Relaxed structures from a DFT study of As on N's site at the threading screw (c-type) dislocation in GaN (P63mc)

They can include metastable forms and reference structures, such as a clean host or a free molecule. Learned potentials proposed many of the starting structures, and made any amorphous part.

The defect in the dipole's cell (AsGa336N335), relaxed in r2SCAN:
672
Lattice="17.5781 -19.2567 2.5678 20.6375 19.2567 -2.5087 0 0 10.3674" pbc="T T T"
N 15.377 13.302 -1.407
N 16.964 10.533 -1.341
N 23.31 10.566 -1.293
N 24.894 13.335 -1.293
N 20.138 10.551 -1.24
N 18.546 13.311 -1.203
N 21.722 13.325 -1.168
N 20.116 16.085 -0.975
N 23.294 16.095 -1.006
Ga 13.747 8.698 -0.916
Ga 26.509 8.75 -0.862
Ga 15.343 11.453 -0.807
Ga 15.34 5.949 -0.651
Ga 16.936 8.703 -0.679
Ga 24.919 11.487 -0.724
Ga 24.909 6.001 -0.621
Ga 20.129 8.718 -0.585
Ga 23.32 8.735 -0.644
Ga 18.533 11.459 -0.623
Ga 21.726 11.474 -0.595
Ga 16.931 14.211 -0.595
Ga 18.534 5.964 -0.492
Ga 21.723 5.982 -0.479
Ga 20.125 14.215 -0.477
Ga 23.319 14.227 -0.517
N 4.261 3.242 -0.268
Ga 16.947 3.213 -0.311
Ga 23.31 3.247 -0.29
Ga 18.513 16.964 -0.282
Ga 20.133 3.226 -0.248
N 32.937 3.191 -0.207
Ga 21.704 16.967 -0.249
Ga 12.198 0.462 0.022
Ga 15.383 0.467 0.002
Ga 18.565 0.47 0.025
Ga 24.889 0.515 0.048
Ga 21.737 0.482 0.05
N 7.502 3.23 0.051
N 9.266 0.389 0.231
Ga 2.646 2.287 0.208
Ga 17.007 -2.283 0.333
Ga 34.501 2.246 0.3
Ga 5.835 2.286 0.341
Ga 23.38 -2.265 0.413
N 28.246 -3.164 0.505
Ga 13.826 -2.281 0.486
N 9.053 5.948 0.499
N 31.247 6.028 0.46
Ga 26.565 -2.23 0.647
N 10.618 8.7 0.696
Ga 24.978 -5.018 0.799
N 8.949 -3.141 0.774
N 10.741 3.213 0.807
Ga 32.855 4.978 0.763
N 29.654 8.743 0.752
N 7.43 -5.918 0.921
Ga 12.245 -5.018 0.908
Ga 10.635 -2.241 0.937
Ga 9.053 2.383 0.868
Ga 7.395 5.03 0.866
N 12.22 5.942 0.974
N 28.052 5.976 0.982
N 13.79 8.693 1.039
Ga 10.653 -7.761 1.142
Ga 26.566 -7.785 1.086
N 31.367 -3.155 1.125
Ga 8.984 7.776 1.148
N 26.472 8.743 1.092
N 15.389 11.434 1.146
Ga 28.148 -5.001 1.197
N 24.894 11.502 1.23
N 5.815 -3.161 1.308
N 15.368 5.918 1.306
N 24.901 5.954 1.335
N 16.96 8.683 1.274
N 23.308 8.721 1.31
N 18.553 11.455 1.328
Ga 29.738 -7.791 1.445
Ga 9.064 -4.979 1.363
As 30.123 2.846 1.406
N 13.797 3.136 1.444
Ga 10.581 5.022 1.39
Ga 29.738 5.193 1.42
N 20.134 8.703 1.368
N 21.723 11.478 1.358
N 16.982 14.208 1.355
N 23.309 14.254 1.436
Ga 7.476 -7.76 1.506
N 34.514 -3.164 1.481
N 26.45 3.162 1.454
N 18.546 5.932 1.463
N 21.723 5.948 1.475
Ga 12.161 7.783 1.537
N 20.141 14.232 1.476
Ga 29.728 -2.202 1.553
N 16.965 3.165 1.645
Ga 28.102 7.835 1.576
Ga 13.754 10.531 1.643
Ga 31.325 -5.031 1.669
N 7.164 -0.371 1.654
N 20.139 3.18 1.707
N 23.303 3.186 1.667
Ga 26.517 10.58 1.73
N 18.559 16.99 1.669
N 21.721 17.001 1.704
Ga 5.875 -5.026 1.782
N 1.024 -0.408 1.823
N 4.167 -0.389 1.789
N 32.825 -0.329 1.787
N 28.146 0.262 1.808
Ga 15.343 7.78 1.843
Ga 15.37 13.25 1.824
Ga 7.398 -2.251 1.883
N 36.057 -0.402 1.865
Ga 13.747 5.026 1.873
Ga 26.518 5.049 1.902
Ga 24.923 7.816 1.884
Ga 16.948 10.523 1.889
Ga 23.33 10.563 1.937
Ga 24.928 13.325 1.935
N 12.249 0.289 1.978
N 15.411 0.395 1.957
N 18.584 0.419 1.981
N 21.766 0.425 2.008
N 24.965 0.407 2.018
Ga 18.539 7.79 2.008
Ga 21.731 7.806 2.023
Ga 20.139 10.544 1.99
Ga 18.549 13.277 2.023
Ga 32.887 -2.272 2.104
N 29.489 -0.281 2.112
Ga 12.227 2.218 2.056
Ga 27.921 2.152 2.142
Ga 16.943 5.041 2.11
Ga 23.325 5.063 2.132
Ga 21.735 13.302 2.061
N 18.633 -16.021 2.219
Ga 4.25 -2.277 2.175
N 2.623 2.352 2.163
Ga 20.135 5.052 2.189
Ga 23.326 16.059 2.221
N 15.443 -16.035 2.254
N 17.016 -2.335 2.288
N 20.204 -2.327 2.28
Ga 8.805 0.342 2.303
Ga 15.374 2.287 2.327
N 5.808 2.38 2.289
N 34.392 2.374 2.272
Ga 20.136 16.039 2.252
N 13.837 -2.36 2.437
N 23.403 -2.329 2.372
Ga 18.551 2.299 2.418
Ga 21.726 2.307 2.436
Ga 24.883 2.308 2.362
N 17.006 -13.288 2.471
N 20.217 -13.284 2.492
N 18.612 -5.071 2.491
N 21.808 -5.067 2.546
N 13.785 -13.299 2.614
N 18.61 -10.549 2.593
N 17.011 -7.812 2.625
N 20.212 -7.809 2.616
N 15.421 -5.076 2.585
N 26.622 -2.389 2.63
Ga 2.602 0.463 2.566
Ga 5.718 0.475 2.572
Ga 34.458 0.465 2.607
Ga 37.651 0.455 2.625
Ga 31.287 0.657 2.582
N 23.429 -13.29 2.682
N 15.404 -10.553 2.666
N 21.816 -10.549 2.677
Ga 17.001 -0.453 2.713
Ga 20.174 -0.448 2.728
N 32.813 5.12 2.735
Ga 17.043 -16.981 2.762
N 13.819 -7.805 2.789
N 23.41 -7.809 2.759
N 25 -5.07 2.754
Ga 13.844 -0.459 2.758
Ga 26.527 -0.499 2.834
Ga 23.354 -0.442 2.772
N 8.965 2.267 2.823
N 7.423 5.058 2.819
N 25.016 -10.554 2.915
N 12.214 -10.512 2.897
N 12.234 -5.087 2.86
N 10.68 -2.421 2.897
Ga 18.611 -14.222 3.031
N 26.6 -7.806 3.041
Ga 18.612 -3.203 2.99
Ga 21.793 -3.197 3.035
Ga 4.205 3.213 2.958
Ga 15.42 -14.232 3.078
Ga 21.796 -14.221 3.131
N 10.611 -7.763 3.1
Ga 15.443 -3.208 3.072
Ga 10.717 -0.534 3.106
N 31.007 2.576 3.092
N 9.03 7.763 3.106
Ga 17.017 -11.473 3.216
Ga 20.202 -11.468 3.227
Ga 17.027 -5.962 3.205
Ga 20.205 -5.956 3.189
N 28.198 -5.075 3.153
Ga 24.98 -3.197 3.22
Ga 32.847 3.272 3.195
Ga 15.431 -8.721 3.333
Ga 18.613 -8.715 3.25
Ga 21.794 -8.713 3.322
Ga 23.382 -5.955 3.323
N 9.011 -4.987 3.323
Ga 7.379 3.178 3.263
Ga 13.827 -11.476 3.362
Ga 23.384 -11.471 3.397
N 29.784 -7.806 3.401
Ga 13.857 -5.967 3.383
Ga 12.303 -3.237 3.365
N 10.626 4.968 3.352
N 29.562 5.128 3.397
Ga 24.972 -8.717 3.54
N 7.43 -7.747 3.463
N 29.915 -2.485 3.495
N 12.202 7.748 3.496
N 28.041 7.84 3.529
Ga 12.248 -8.687 3.566
Ga 26.553 -5.962 3.615
N 31.414 -5.096 3.617
N 13.788 10.521 3.599
Ga 10.675 -11.425 3.679
Ga 10.657 -5.926 3.727
N 5.845 -4.977 3.74
Ga 28.184 -3.25 3.727
Ga 8.978 5.922 3.724
Ga 31.272 5.982 3.724
N 26.479 10.584 3.684
N 7.432 -2.17 3.841
N 13.793 4.983 3.831
N 15.374 7.759 3.799
N 24.887 7.809 3.837
N 16.966 10.526 3.842
N 15.381 13.286 3.777
Ga 9.063 -8.68 3.909
Ga 28.148 -8.719 3.87
N 26.44 5.042 3.855
Ga 10.57 8.694 3.924
N 20.143 10.543 3.943
N 23.312 10.563 3.891
N 24.896 13.335 3.89
Ga 29.748 -5.976 4.03
Ga 9.082 -3.161 3.978
N 33.003 -2.296 4.038
N 12.241 2.174 4.001
N 27.876 2.233 4.038
Ga 10.564 3.136 4
N 18.55 7.776 3.961
N 21.721 7.793 3.976
Ga 29.694 8.742 3.977
N 18.562 13.289 3.976
N 21.728 13.318 4.014
Ga 7.478 -5.922 4.148
N 4.26 -2.231 4.13
Ga 29.747 -0.684 4.141
Ga 29.453 3.339 4.144
N 16.962 5.01 4.064
N 20.132 5.026 4.142
N 23.292 5.038 4.085
Ga 12.151 5.928 4.201
Ga 28.049 6.044 4.235
N 20.134 16.069 4.206
N 23.301 16.092 4.177
N 15.378 2.245 4.281
N 24.831 2.275 4.312
Ga 13.746 8.693 4.268
Ga 26.5 8.759 4.326
Ga 31.394 -3.311 4.374
N 18.549 2.263 4.372
N 21.706 2.272 4.389
Ga 15.344 11.442 4.377
Ga 5.899 -3.172 4.533
N 2.657 0.503 4.517
N 5.857 0.537 4.504
Ga 15.338 5.947 4.533
Ga 16.936 8.698 4.505
Ga 23.319 8.733 4.54
Ga 24.917 11.489 4.46
N 31.368 0.382 4.556
N 34.534 0.49 4.551
N 37.694 0.492 4.577
Ga 24.898 5.998 4.562
Ga 20.13 8.713 4.599
Ga 18.539 11.445 4.56
Ga 21.729 11.469 4.589
Ga 16.949 14.174 4.587
N 17.002 -16.915 4.717
Ga 34.542 -3.25 4.7
N 13.777 -0.508 4.713
N 16.975 -0.491 4.667
N 20.152 -0.485 4.681
N 23.304 -0.486 4.724
Ga 13.738 3.198 4.667
Ga 26.421 3.265 4.712
Ga 18.532 5.963 4.692
Ga 21.719 5.98 4.705
Ga 20.133 14.204 4.706
Ga 23.322 14.224 4.666
N 26.386 -0.512 4.782
N 18.597 -3.228 4.945
Ga 7.511 -0.402 4.893
N 4.263 3.243 4.914
Ga 16.944 3.212 4.873
Ga 20.125 3.225 4.938
Ga 23.287 3.245 4.902
Ga 18.532 16.938 4.898
Ga 21.713 16.961 4.934
N 15.397 -14.17 5.033
N 18.603 -14.173 4.985
N 15.393 -3.23 5.028
N 21.797 -3.228 4.992
Ga 32.953 -0.542 4.969
Ga 4.266 -0.448 5.023
Ga 27.998 0.476 5.026
N 21.802 -14.167 5.085
N 20.209 -5.967 5.143
Ga 1.069 -0.462 5.051
Ga 36.106 -0.477 5.09
N 10.468 -0.405 5.085
N 32.911 3.266 5.116
N 17.005 -11.44 5.17
N 20.208 -11.439 5.18
N 18.609 -8.704 5.203
N 17.005 -5.966 5.159
N 24.999 -3.235 5.18
Ga 12.198 0.462 5.206
Ga 15.382 0.467 5.186
Ga 18.561 0.469 5.209
Ga 21.727 0.479 5.235
Ga 24.866 0.502 5.241
N 7.503 3.231 5.234
N 13.8 -11.429 5.317
N 15.405 -8.701 5.286
N 21.812 -8.708 5.276
N 13.798 -5.957 5.339
N 23.412 -5.972 5.279
N 12.168 -3.202 5.328
Ga 18.602 -16.049 5.446
N 23.41 -11.451 5.35
N 9.267 0.39 5.414
Ga 2.648 2.289 5.39
Ga 15.404 -16.052 5.471
N 12.199 -8.688 5.523
N 25.012 -8.723 5.497
Ga 17.005 -2.284 5.518
Ga 20.189 -2.282 5.509
Ga 5.836 2.287 5.524
Ga 34.518 2.262 5.479
N 10.599 -11.436 5.64
N 26.61 -5.969 5.574
Ga 23.371 -2.272 5.598
Ga 17.008 -13.303 5.7
Ga 20.193 -13.297 5.72
N 10.592 -5.926 5.686
Ga 18.609 -5.036 5.721
N 28.225 -3.197 5.683
Ga 13.825 -2.281 5.67
Ga 31.346 2.226 5.651
N 9.054 5.949 5.683
N 31.23 5.993 5.671
Ga 13.821 -13.292 5.828
Ga 18.607 -10.546 5.823
N 28.195 -8.734 5.828
Ga 20.203 -7.791 5.846
Ga 15.427 -5.036 5.817
Ga 21.793 -5.034 5.776
Ga 26.543 -2.263 5.839
Ga 23.377 -13.304 5.908
Ga 15.424 -10.545 5.895
Ga 21.792 -10.547 5.907
N 9.017 -8.683 5.865
Ga 17.019 -7.791 5.856
N 10.618 8.7 5.88
N 29.649 8.744 5.934
Ga 13.836 -7.785 6.021
Ga 23.386 -7.794 5.989
N 29.786 -5.966 5.987
Ga 24.97 -5.032 5.985
N 8.95 -3.141 5.957
N 10.742 3.214 5.991
N 29.59 3.235 6.032
Ga 7.395 5.031 6.05
Ga 32.887 5.05 5.981
Ga 24.977 -10.559 6.143
Ga 12.241 -10.53 6.129
N 7.43 -5.916 6.104
Ga 12.245 -5.018 6.092
Ga 10.636 -2.24 6.121
Ga 9.053 2.385 6.052
N 12.22 5.943 6.157
N 28.036 5.997 6.178
N 13.79 8.692 6.223
Ga 10.651 -7.759 6.327
Ga 26.563 -7.794 6.269
N 31.376 -3.187 6.306
Ga 8.984 7.776 6.332
N 26.472 8.748 6.28
N 15.388 11.431 6.33
Ga 28.142 -5.023 6.38
N 24.893 11.504 6.414
Ga 9.064 -4.978 6.546
N 5.818 -3.161 6.491
Ga 29.705 5.079 6.547
N 15.368 5.918 6.49
N 24.89 5.961 6.516
N 16.96 8.682 6.459
N 23.306 8.724 6.493
N 18.555 11.449 6.513
N 21.723 11.478 6.542
N 16.988 14.19 6.54
Ga 29.736 -7.8 6.629
N 13.797 3.136 6.628
Ga 10.582 5.022 6.574
N 18.546 5.931 6.647
N 20.135 8.701 6.552
N 23.309 14.254 6.621
Ga 7.474 -7.758 6.69
N 34.557 -3.225 6.653
Ga 29.705 -2.253 6.709
N 26.484 3.183 6.655
N 21.722 5.948 6.659
Ga 12.16 7.784 6.722
N 20.142 14.228 6.66
N 7.168 -0.372 6.837
N 16.966 3.165 6.829
Ga 28.104 7.833 6.769
Ga 13.753 10.531 6.828
Ga 31.325 -5.053 6.853
N 32.991 -0.504 6.91
N 20.144 3.18 6.893
N 23.319 3.188 6.856
Ga 26.517 10.582 6.915
N 18.559 16.976 6.854
N 21.721 16.999 6.888
Ga 5.876 -5.025 6.966
N 1.044 -0.416 7.005
N 4.175 -0.391 6.972
N 36.106 -0.437 7.046
N 28.226 0.397 6.974
Ga 15.342 7.779 7.027
Ga 15.368 13.248 7.008
Ga 7.4 -2.251 7.066
N 15.412 0.395 7.141
Ga 13.747 5.025 7.057
Ga 26.515 5.074 7.082
Ga 24.921 7.821 7.067
Ga 16.948 10.522 7.073
Ga 23.33 10.564 7.121
Ga 24.928 13.326 7.12
N 29.507 -0.319 7.25
N 12.25 0.289 7.162
N 18.585 0.419 7.165
N 21.769 0.427 7.192
N 24.967 0.424 7.199
Ga 12.227 2.218 7.24
Ga 28.15 2.334 7.166
Ga 18.539 7.789 7.192
Ga 21.732 7.806 7.208
Ga 20.14 10.541 7.175
Ga 18.552 13.27 7.21
Ga 21.736 13.301 7.245
Ga 32.941 -2.369 7.278
N 2.645 2.35 7.345
Ga 16.943 5.04 7.294
Ga 23.325 5.065 7.318
N 15.445 -16.015 7.419
N 18.635 -16.017 7.399
Ga 4.254 -2.278 7.358
N 34.588 2.308 7.42
Ga 20.136 5.052 7.373
Ga 20.137 16.035 7.437
Ga 23.326 16.059 7.406
N 17.016 -2.335 7.472
N 20.206 -2.325 7.465
Ga 8.809 0.342 7.486
N 31.558 2.22 7.536
Ga 15.376 2.287 7.511
Ga 24.925 2.321 7.546
N 5.817 2.38 7.473
N 13.837 -2.36 7.621
N 23.407 -2.319 7.557
Ga 31.426 0.376 7.576
Ga 18.555 2.299 7.602
Ga 21.738 2.309 7.62
N 17.011 -13.283 7.655
N 20.219 -13.282 7.675
N 18.614 -5.069 7.675
N 21.81 -5.063 7.73
Ga 2.613 0.461 7.749
N 13.804 -13.269 7.787
N 15.409 -10.543 7.849
N 18.612 -10.546 7.776
N 17.013 -7.809 7.809
N 20.214 -7.806 7.8
N 15.421 -5.077 7.769
N 26.637 -2.334 7.813
Ga 34.513 0.414 7.781
Ga 37.677 0.447 7.803
Ga 5.724 0.475 7.756
Ga 17.043 -16.972 7.937
N 23.43 -13.289 7.865
N 21.818 -10.546 7.861
N 23.413 -7.802 7.944
N 25.006 -5.052 7.941
Ga 13.844 -0.459 7.942
Ga 17.002 -0.453 7.897
Ga 20.177 -0.446 7.912
N 32.857 5.101 7.928
N 13.816 -7.808 7.974
N 12.233 -5.087 8.044
Ga 23.364 -0.432 7.957
Ga 26.569 -0.424 7.99
N 8.97 2.268 8.008
N 7.426 5.06 8.003
N 25.016 -10.553 8.098
N 12.204 -10.523 8.085
N 10.68 -2.421 8.081
Ga 4.217 3.213 8.142
Ga 18.614 -14.22 8.215
N 26.599 -7.805 8.225
Ga 18.613 -3.202 8.174
Ga 21.798 -3.192 8.219
Ga 33.031 3.197 8.188
Ga 15.424 -14.224 8.261
Ga 21.797 -14.22 8.315
N 10.609 -7.763 8.283
N 28.192 -5.075 8.338
Ga 15.444 -3.208 8.256
Ga 10.718 -0.535 8.29
N 9.032 7.766 8.29
Ga 17.019 -11.469 8.399
Ga 20.204 -11.466 8.41
Ga 18.615 -8.713 8.434
Ga 17.028 -5.96 8.389
Ga 20.207 -5.953 8.372
Ga 24.994 -3.17 8.399
Ga 7.384 3.179 8.447
Ga 13.835 -11.46 8.548
Ga 15.434 -8.716 8.517
Ga 21.796 -8.709 8.506
Ga 23.387 -5.946 8.506
N 9.011 -4.987 8.507
Ga 12.303 -3.238 8.549
N 10.628 4.969 8.536
N 29.612 5.116 8.493
Ga 23.384 -11.47 8.58
N 29.782 -7.807 8.585
N 7.43 -7.746 8.647
Ga 13.856 -5.969 8.567
N 29.904 -2.51 8.649
Ga 12.243 -8.692 8.749
Ga 24.972 -8.716 8.725
N 12.203 7.751 8.679
N 28.058 7.825 8.724
Ga 26.55 -5.961 8.801
N 31.411 -5.102 8.803
N 13.789 10.527 8.783
Ga 10.656 -11.44 8.867
Ga 10.657 -5.927 8.911
N 5.845 -4.976 8.924
Ga 28.177 -3.248 8.911
Ga 8.98 5.924 8.908
Ga 31.301 5.974 8.872
N 26.482 10.58 8.869
N 7.432 -2.169 9.025
N 13.794 4.984 9.014
N 26.451 5.063 9.036
N 15.374 7.762 8.982
N 24.888 7.812 9.02
Ga 9.063 -8.681 9.093
Ga 28.147 -8.719 9.055
Ga 29.74 3.3 9.08
N 18.55 7.778 9.144
Ga 10.572 8.698 9.107
Ga 29.745 -5.976 9.215
Ga 9.082 -3.161 9.162
N 33.014 -2.35 9.229
Ga 29.715 -0.703 9.243
N 12.243 2.175 9.185
N 28.017 2.357 9.169
Ga 10.566 3.136 9.184
N 16.963 5.011 9.248
N 21.721 7.796 9.16
Ga 29.705 8.736 9.162
Ga 7.478 -5.922 9.332
N 4.259 -2.232 9.314
N 20.135 5.027 9.326
N 23.3 5.044 9.27
Ga 12.152 5.93 9.385
Ga 28.092 6.006 9.389
N 31.418 0.174 9.511
N 15.381 2.246 9.465
N 24.87 2.292 9.494
Ga 31.381 -3.313 9.555
N 18.554 2.264 9.556
N 21.721 2.276 9.573
Ga 5.899 -3.172 9.717
N 2.655 0.501 9.702
N 5.855 0.536 9.688
N 34.518 0.454 9.744
N 37.69 0.487 9.759
N 17.062 -16.924 9.893
Ga 34.549 -3.271 9.892
N 13.778 -0.508 9.897
N 16.977 -0.49 9.851
N 20.159 -0.482 9.865
N 23.321 -0.475 9.91
N 26.43 -0.453 9.939
Ga 13.74 3.199 9.85
Ga 26.491 3.273 9.852
Ga 31.413 1.99 10.038
N 18.6 -3.226 10.128
Ga 7.51 -0.402 10.077
N 15.417 -14.18 10.22
N 18.614 -14.172 10.17
N 15.395 -3.229 10.211
N 21.805 -3.222 10.175
Ga 32.965 -0.601 10.177
Ga 1.067 -0.464 10.235
Ga 4.264 -0.449 10.207
Ga 28.052 0.544 10.195
N 21.808 -14.165 10.269
N 17.007 -5.965 10.343
N 20.213 -5.963 10.326
Ga 36.107 -0.487 10.273
N 10.467 -0.405 10.269
N 17.011 -11.438 10.353
N 20.212 -11.436 10.363
N 18.612 -8.701 10.387
N 25.018 -3.212 10.359
N 13.81 -11.435 10.504
N 23.413 -11.449 10.535
N 15.407 -8.7 10.471
N 21.816 -8.704 10.46
N 13.799 -5.956 10.522
N 23.419 -5.963 10.462
N 12.169 -3.202 10.512
Ga 18.634 -16.05 10.631
Ga 15.49 -16.065 10.663
N 12.203 -8.687 10.705
N 25.016 -8.718 10.681
Ga 20.193 -2.28 10.692
N 10.614 -11.434 10.82
N 26.618 -5.957 10.76
Ga 17.02 -13.3 10.883
Ga 20.2 -13.294 10.905
N 10.592 -5.927 10.87
Ga 18.611 -5.035 10.905
Ga 13.842 -13.299 11.025
Ga 18.61 -10.544 11.007
N 9.02 -8.687 11.049
N 28.197 -8.729 11.012
Ga 17.021 -7.79 11.04
Ga 20.205 -7.788 11.03
Ga 15.429 -5.035 11
Ga 21.797 -5.031 10.959
Ga 23.38 -13.302 11.092
Ga 15.429 -10.544 11.08
Ga 21.795 -10.543 11.09
Ga 13.839 -7.783 11.204
Ga 23.39 -7.788 11.172
N 29.788 -5.953 11.172
Ga 24.979 -10.555 11.327
Ga 12.25 -10.529 11.309
